Relaxed surfaces of KIr2As2 (I4/mmm)

Miller indices refer to the conventional cell with roughly a = 4.0 Å, c = 13.0 Å. A slab's termination, or an adsorbate's site, needn't be the most stable one. Unless it was free, the lattice is the bulk crystal's, which may come from another functional.

A (001) slab (8 As, 8 Ir and 4 K atoms), relaxed in r2SCAN:
20
Lattice="5.69 0 0 0 5.69 0 0 0 28.9373" pbc="T T F"
K 0 0 8.126
As 2.845 0 9.714
As 0 2.845 9.714
Ir 1.423 1.423 11.109
Ir 4.267 1.423 11.109
Ir 1.423 4.267 11.109
Ir 4.267 4.267 11.109
As 0 0 12.492
As 2.845 2.845 12.491
K 2.845 0 14.469
K 0 2.845 14.469
As 0 0 16.446
As 2.845 2.845 16.445
Ir 1.422 1.422 17.828
Ir 4.268 1.422 17.828
Ir 1.422 4.268 17.828
Ir 4.268 4.268 17.828
As 2.845 0 19.223
As 0 2.845 19.223
K 2.845 2.845 20.811

A (001) slab (4 As, 4 Ir and 2 K atoms), relaxed in r2SCAN with the first 4 atoms held:
10
Lattice="4.0234 0 0 0 4.0234 0 0 0 26.9795" pbc="T T F"
Ir 2.012 0 11.124
Ir 0 2.012 11.124
As 0 0 12.511
K 2.012 2.012 14.469
K 0 0 8.06
As 2.012 2.012 9.728
As 0 0 16.435
Ir 2.012 0 17.802
Ir 0 2.012 17.802
As 2.012 2.012 19.198
